Relaxed surfaces of SnAl4O8 (C2/m)

Miller indices refer to the conventional cell with roughly a = 18.4 Å, b = 3.0 Å, c = 9.7 Å, beta = 93.9°. A slab's termination, or an adsorbate's site, needn't be the most stable one. Unless it was free, the lattice is the bulk crystal's, which may come from another functional.

A (20-1) slab (32 Al, 64 O and 8 Sn atoms), relaxed in r2SCAN with the first 32 atoms held:
104
Lattice="6.0009 0 0 1.5002 13.0451 0 0 0 27.4653" pbc="T T F"
O 1.5 0.573 4.976
O 4.5 0.57 4.973
Sn 1.5 12.64 5.788
Sn 4.5 12.641 5.787
O 3 11.206 6.045
O 6.001 11.206 6.046
O 3 8.274 6.731
O 6.001 8.274 6.732
O 3.001 5.882 7.07
O 6.001 5.882 7.07
Al 1.5 7.118 7.085
Al 4.501 7.118 7.085
Al 3 9.963 7.321
Al 6.001 9.963 7.321
O 3.001 0.526 7.582
O 6 0.527 7.582
O 3 2.865 7.776
O 6.001 2.865 7.776
Al 1.5 1.662 7.945
Al 4.5 1.662 7.945
Al 3 4.548 8.229
Al 6.001 4.548 8.229
O 1.5 10.239 8.189
O 4.5 10.239 8.189
O 1.5 7.334 8.872
O 4.501 7.334 8.872
O 1.5 4.691 9.198
O 4.501 4.691 9.198
Al 3 7.574 9.737
Al 6.001 7.574 9.737
O 1.5 1.712 9.845
O 4.501 1.712 9.845
O 3 11.679 10.014
O 6.001 11.679 10.014
Al 1.5 10.418 10.071
Al 4.501 10.418 10.071
O 3.001 9.221 10.251
O 6.001 9.221 10.25
Al 3 2.02 10.695
Al 6.001 2.02 10.696
Al 1.5 4.8 11.03
Al 4.501 4.8 11.029
O 3.001 6.217 10.982
O 6.001 6.217 10.982
O 3.001 3.684 11.239
O 6.001 3.685 11.239
Sn 3 12.238 11.913
Sn 6.001 12.238 11.913
O 3.001 0.778 12.009
O 6.001 0.778 12.009
O 1.5 10.958 12.088
O 4.501 10.957 12.088
O 1.5 8.088 12.851
O 4.501 8.087 12.852
O 1.5 5.225 12.981
O 4.501 5.226 12.981
Sn 3.001 6.815 13.019
Sn 6.001 6.815 13.019
O 1.5 2.344 13.764
O 4.501 2.344 13.764
Al 3.001 1.206 13.949
Al 6.001 1.205 13.949
O 3.001 12.829 13.946
O 6.001 12.829 13.946
Al 1.5 4.01 14.342
Al 4.501 4.01 14.342
O 3 9.766 14.64
O 6.001 9.766 14.64
O 3.001 7.327 14.931
O 6.001 7.327 14.931
Al 1.5 8.591 14.875
Al 4.501 8.592 14.875
Al 3.001 11.416 15.11
Al 6.001 11.416 15.11
O 3.001 4.309 15.226
O 6.001 4.309 15.226
O 3.001 1.293 15.775
O 6.001 1.294 15.775
O 1.5 11.656 15.994
O 4.501 11.655 15.994
Al 1.5 1.427 16.74
Al 4.501 1.427 16.74
O 1.5 8.792 16.749
O 4.501 8.793 16.748
Al 3.001 4.303 17.103
Al 6.001 4.302 17.103
O 1.5 3.091 17.248
O 4.501 3.091 17.248
O 1.5 5.419 17.526
O 4.5 5.419 17.526
Al 3.001 9.042 17.627
Al 6.001 9.042 17.627
O 1.5 0.059 17.843
O 4.501 0.059 17.843
Al 1.5 11.876 17.796
Al 4.501 11.876 17.796
O 3 10.733 18.172
O 6.001 10.733 18.172
O 3.001 7.83 18.92
O 6.001 7.829 18.92
Sn 1.501 6.413 19.283
Sn 4.501 6.411 19.285
O 3 5.511 20.175
O 6.002 5.512 20.174
